Relaxed structures: amorphous SiO2/HfO2 with an oxide layer of 75% Be and 25% Zr

Each slab has the added oxide between SiO2 below and HfO2 above. Learned potentials melted, quenched and relaxed it. DFT then relaxed only its middle, for up to 12 steps.

A slab (Be6Hf24O106Si24Zr2), relaxed in r2SCAN:
162
Lattice="10.5 0 0 0 10.5 0 0 0 28" pbc="T T F"
O 0.847 8.879 5.144
O 0.932 1.259 5.36
O 0.265 6.257 5.471
O 2.784 7.264 5.487
Si 1.23 7.497 5.915
Si 0.783 10.255 5.996
O 1.045 3.868 6.065
O 8.918 4.305 6.134
O 5.348 8.243 6.097
O 4.71 5.647 6.224
Si 4.135 7.156 6.344
Si 10.377 4.962 6.378
Si 1.398 2.364 6.489
O 9.794 10.191 6.592
O 8.168 1.87 6.715
O 2.973 2.084 6.791
O 4.761 0.127 6.881
O 6.418 3.913 6.912
O 2.071 10.156 7.014
Si 7.937 3.423 7.088
O 7.31 9.97 7.097
Si 5.804 9.42 7.165
Si 8.584 0.428 7.339
Si 3.33 0.616 7.42
Si 5.347 4.935 7.54
O 1.03 7.616 7.544
O 0.608 2.029 7.87
O 10.328 5.417 7.941
O 3.703 7.353 7.902
O 4.253 4.157 8.449
O 5.888 6.121 8.562
O 8.192 3.64 8.662
Si 0.256 6.779 8.709
O 5.713 8.797 8.669
O 9.165 0.664 8.861
O 3.46 0.611 9.028
Si 4.938 7.411 8.959
Si 10.438 1.565 9.267
O 9.594 7.544 9.506
O 1.493 6.436 9.739
O 1.009 0.662 10.049
Si 3.898 3.731 9.985
O 2.627 2.744 10.112
O 10.047 2.821 10.213
Si 8.729 3.753 10.166
Si 2.541 1.129 10.269
O 4.137 7.403 10.35
O 5.171 2.916 10.611
O 8.982 5.286 10.556
Si 2.789 6.521 10.712
O 3.477 5.037 10.851
Si 9.002 6.863 10.857
O 7.671 3.201 11.246
O 7.564 7.539 11.177
O 2.876 0.635 11.774
Si 6.212 3.015 11.858
O 2.296 7.128 12.105
O 9.957 7.077 12.164
Si 6.938 8.044 12.599
O 6.187 9.433 12.674
O 5.535 4.156 12.805
O 6.258 1.947 13.087
Be 5.081 5.522 13.109
O 5.91 6.853 13.079
Si 2.632 1.06 13.329
Si 9.261 6.94 13.642
O 3.756 2.162 13.697
O 8.519 5.506 13.704
O 8.146 8.103 13.711
O 1.365 1.903 13.846
O 1.644 4.588 13.79
Be 5.095 2.958 13.925
Zr 1.907 6.445 13.894
O 3.93 5.988 14.049
Be 5.515 9.668 14.008
O 9.266 1.165 14.056
Be 4.79 7.213 14.084
O 2.681 10.248 14.275
Be 10.446 2.014 14.422
O 4.508 8.58 14.54
Hf 7.498 1.322 14.712
O 10.416 6.913 14.773
O 5.915 0.066 15.129
Hf 2.664 3.432 15.076
O 7.317 3.219 15.322
O 4.702 3.677 15.295
Si 3.162 9.12 15.318
O 10.331 3.267 15.398
Hf 8.766 4.569 15.399
O 2.16 7.868 15.452
O 2.244 4.875 16.56
O 7.614 1.01 16.703
O 2.276 2.261 16.673
O 7.449 5.33 16.729
O 3.678 9.609 16.768
O 9.05 8.39 16.851
Hf 5.84 3.841 17.023
O 9.987 5.253 17.03
Zr 0.289 7.486 16.988
O 4.981 5.795 17.214
Hf 5.763 0.034 17.253
O 5.003 1.892 17.253
O 6.182 8.449 17.308
Hf 0.609 3.432 17.423
O 0.98 9.296 17.435
O 10.279 1.588 17.499
Si 5.696 7.063 17.995
Be 0.45 0.205 18.091
O 7.356 3.372 18.325
O 1.957 7.101 18.324
Hf 3.104 5.396 18.395
Hf 8.477 1.596 18.474
Hf 3.302 1.942 18.474
Hf 8.511 5.262 18.527
Hf 8.171 8.705 18.572
Hf 2.725 9.133 18.588
O 1.877 0.47 18.831
O 4.536 3.785 18.802
O 7.117 10.476 18.812
O 2.017 3.67 18.853
O 7.049 6.798 18.875
O 9.662 7.071 18.949
O 4.386 0.037 18.959
O 9.749 3.62 19.011
O 4.421 7.297 18.997
O 9.655 10.342 19.022
O 3.282 1.848 20.643
O 8.529 1.846 20.64
O 3.277 5.34 20.645
O 8.527 5.34 20.647
O 3.281 8.839 20.646
O 8.529 8.837 20.645
O 0.555 1.842 20.84
O 5.806 1.841 20.835
O 0.552 5.341 20.849
O 5.804 5.34 20.842
O 0.555 8.839 20.843
O 5.805 8.84 20.84
Hf 4.693 0.091 21.129
Hf 9.943 0.091 21.127
Hf 4.689 3.59 21.128
Hf 9.94 3.591 21.132
Hf 4.69 7.088 21.129
Hf 9.94 7.09 21.135
Hf 2.027 1.841 22.227
Hf 7.277 1.841 22.224
Hf 2.026 5.339 22.232
Hf 7.275 5.339 22.23
Hf 2.026 8.839 22.23
Hf 7.275 8.839 22.228
O 3.32 0.093 22.599
O 8.569 0.093 22.594
O 3.318 3.59 22.602
O 8.569 3.589 22.604
O 3.317 7.09 22.6
O 8.567 7.09 22.605
O 0.88 0.091 22.653
O 6.13 0.092 22.653
O 0.877 3.589 22.659
O 6.127 3.589 22.653
O 0.877 7.092 22.663
O 6.127 7.091 22.656
